Relaxed crystal structures

Be7C2N2 (P-4m2), relaxed in r2SCAN:
{"group": "P-4m2", "cell": {"a": 2.981, "c": 8.414}, "sites": [["Be", "1a", 0, 0, 0], ["Be", "2e", 0, 0, 0.2521], ["Be", "2f", 0.5, 0.5, 0.2322], ["Be", "1c", 0.5, 0.5, 0.5], ["Be", "1d", 0, 0, 0.5], ["N", "2g", 0, 0.5, 0.1322], ["C", "2g", 0, 0.5, 0.6288]]}

Be6P3N (Ia-3), relaxed in r2SCAN:
{"group": "Ia-3", "cell": {"a": 9.696}, "sites": [["Be", "48e", 0.1009, 0.119, 0.6147], ["N", "8a", 0, 0, 0], ["P", "24d", 0.2623, 0, 0.25]]}

Be4N2Se (Fd-3m), relaxed in r2SCAN:
{"group": "Fd-3m", "origin": 2, "cell": {"a": 7.985}, "sites": [["Be", "32e", 0.2207, 0.2207, 0.2207], ["N", "16c", 0, 0, 0], ["Se", "8b", 0.375, 0.375, 0.375]]}

Be6P3N (P-1), relaxed in r2SCAN:
{"group": "P-1", "cell": {"a": 5.927, "b": 5.894, "c": 11.311, "alpha": 84.79, "beta": 99.54, "gamma": 120.23}, "sites": [["N", "1d", 0.5, 0, 0], ["N", "1c", 0, 0.5, 0], ["N", "1e", 0.5, 0.5, 0], ["P", "2i", 0.0524, -0.0016, 0.1674], ["P", "2i", 0.4088, 0.657, 0.254], ["P", "2i", 0.741, 0.3306, 0.2421], ["P", "1f", 0.5, 0, 0.5], ["P", "2i", 0.149, 0.3047, 0.5029], ["Be", "2i", 0.3539, 0.6665, 0.0701], ["Be", "2i", 0.4147, 0.1818, 0.0824], ["Be", "2i", 0.8458, 0.2084, 0.0832], ["Be", "2i", 0.816, 0.6097, 0.0836], ["Be", "2i", 0.3997, -0.0077, 0.2983], ["Be", "2i", 0.0859, 0.2941, 0.2978], ["Be", "2i", 0.7905, 0.6982, 0.2977], ["Be", "2i", 0.4742, 0.6583, 0.443], ["Be", "2i", 0.8146, 0.342, 0.4379]]}

Be17P7N3S2 (P321), relaxed in r2SCAN:
{"group": "P321", "cell": {"a": 5.923, "c": 11.007}, "sites": [["N", "3e", 0.5031, 0, 0], ["P", "2c", 0, 0, 0.1732], ["S", "2d", "1/3", "2/3", 0.2525], ["P", "2d", "1/3", "2/3", 0.7566], ["P", "3f", 0.3353, 0, 0.5], ["Be", "2d", "1/3", "2/3", 0.0708], ["Be", "6g", 0.3917, 0.1889, 0.0847], ["Be", "6g", 0.3101, -0.0066, 0.3033], ["Be", "1b", 0, 0, 0.5], ["Be", "2d", "1/3", "2/3", 0.5457]]}

Be13C5N2 (I-4m2), relaxed in r2SCAN:
{"group": "I-4m2", "cell": {"a": 3.016, "c": 29.762}, "sites": [["Be", "2a", 0, 0, 0], ["Be", "4e", 0, 0, 0.0714], ["Be", "4e", 0, 0, 0.435], ["Be", "4e", 0, 0, 0.1419], ["Be", "4e", 0, 0, 0.3598], ["Be", "4e", 0, 0, 0.2139], ["Be", "4e", 0, 0, 0.2866], ["N", "4f", 0, 0.5, 0.0373], ["C", "4f", 0, 0.5, 0.8953], ["C", "4f", 0, 0.5, 0.1774], ["C", "2d", 0, 0.5, 0.75]]}

Be7C2N2 (I4/mmm), relaxed in r2SCAN:
{"group": "I4/mmm", "cell": {"a": 3.066, "c": 17.996}, "sites": [["Be", "2a", 0, 0, 0], ["N", "4e", 0, 0, 0.0845], ["Be", "8g", 0, 0.5, 0.1298], ["C", "4e", 0, 0, 0.31], ["Be", "4d", 0, 0.5, 0.25]]}

Be6P3N (I-4m2), relaxed in r2SCAN:
{"group": "I-4m2", "cell": {"a": 3.472, "c": 40.374}, "sites": [["Be", "2a", 0, 0, 0], ["P", "4f", 0, 0.5, 0.0324], ["Be", "4e", 0, 0, 0.0664], ["Be", "4e", 0, 0, 0.4369], ["P", "4f", 0, 0.5, 0.9029], ["Be", "4e", 0, 0, 0.3704], ["P", "4f", 0, 0.5, 0.1616], ["Be", "4e", 0, 0, 0.1927], ["Be", "4e", 0, 0, 0.3051], ["N", "4f", 0, 0.5, 0.788], ["Be", "2d", 0, 0.5, 0.75]]}

Be6P3N (P1), relaxed in r2SCAN:
{"group": "P1", "cell": {"a": 5.047, "b": 5.047, "c": 20.15, "alpha": 83.3, "beta": 89.86, "gamma": 89.98}, "sites": [["Be", "1a", 0, 0, 0], ["Be", "1a", 0.0004, 0.063, 0.8667], ["Be", "1a", 0.0008, 0.5579, 0.8762], ["Be", "1a", 0.0063, 0.6218, 0.7402], ["Be", "1a", 0.0292, 0.3011, 0.3985], ["Be", "1a", 0.095, 0.0694, 0.6296], ["Be", "1a", 0.2089, 0.9613, 0.5013], ["Be", "1a", 0.3809, 0.9455, 0.3702], ["Be", "1a", 0.4833, 0.7102, 0.6086], ["Be", "1a", 0.4981, 0.8811, 0.2548], ["Be", "1a", 0.4984, 0.4378, 0.1329], ["Be", "1a", 0.4984, 0.9429, 0.1253], ["Be", "1a", 0.4996, 0.501, 0.9995], ["Be", "1a", 0.5013, 0.5621, 0.8677], ["Be", "1a", 0.5012, 0.1187, 0.7448], ["Be", "1a", 0.5017, 0.0594, 0.8741], ["Be", "1a", 0.6017, 0.4185, 0.3704], ["Be", "1a", 0.6187, 0.2899, 0.6281], ["Be", "1a", 0.7531, 0.5071, 0.4981], ["Be", "1a", 0.9697, 0.7989, 0.3897], ["Be", "1a", 0.9852, 0.6569, 0.6033], ["Be", "1a", 0.9974, 0.3837, 0.2593], ["Be", "1a", 0.9983, 0.9393, 0.1317], ["Be", "1a", 0.9987, 0.4427, 0.1234], ["P", "1a", 0.2431, 0.1623, 0.1927], ["P", "1a", 0.2493, 0.8363, 0.8072], ["P", "1a", 0.2508, 0.2783, 0.9354], ["P", "1a", 0.2514, 0.7208, 0.0641], ["P", "1a", 0.2541, 0.3847, 0.6772], ["P", "1a", 0.2639, 0.6001, 0.3225], ["P", "1a", 0.739, 0.0858, 0.3218], ["P", "1a", 0.7374, 0.9098, 0.6774], ["P", "1a", 0.7473, 0.2205, 0.0639], ["P", "1a", 0.7519, 0.6588, 0.1923], ["P", "1a", 0.7502, 0.7824, 0.9355], ["P", "1a", 0.7535, 0.3455, 0.8067], ["N", "1a", 0.1782, 0.0208, 0.4261], ["N", "1a", 0.213, 0.8811, 0.5763], ["N", "1a", 0.7214, 0.5199, 0.5727], ["N", "1a", 0.8132, 0.5133, 0.4239]]}

Be13C5N2 (P4/mmm), relaxed in r2SCAN:
{"group": "P4/mmm", "cell": {"a": 3.061, "c": 15.483}, "sites": [["Be", "1a", 0, 0, 0], ["Be", "4i", 0, 0.5, 0.151], ["Be", "4i", 0, 0.5, 0.2907], ["Be", "4i", 0, 0.5, 0.4302], ["C", "1d", 0.5, 0.5, 0.5], ["C", "2g", 0, 0, 0.3605], ["C", "2h", 0.5, 0.5, 0.2209], ["N", "2g", 0, 0, 0.0982]]}

Be13C5N2 (P-3m1), relaxed in r2SCAN:
{"group": "P-3m1", "cell": {"a": 3.038, "c": 17.639}, "sites": [["Be", "1a", 0, 0, 0], ["N", "2c", 0, 0, 0.0857], ["Be", "2d", "1/3", "2/3", 0.1067], ["Be", "2c", 0, 0, 0.1822], ["C", "2d", "1/3", "2/3", 0.2165], ["Be", "2d", "1/3", "2/3", 0.748], ["Be", "2d", "1/3", "2/3", 0.323], ["C", "2d", "1/3", "2/3", 0.6416], ["Be", "2c", 0, 0, 0.3937], ["Be", "2d", "1/3", "2/3", 0.5353], ["C", "1b", 0, 0, 0.5]]}
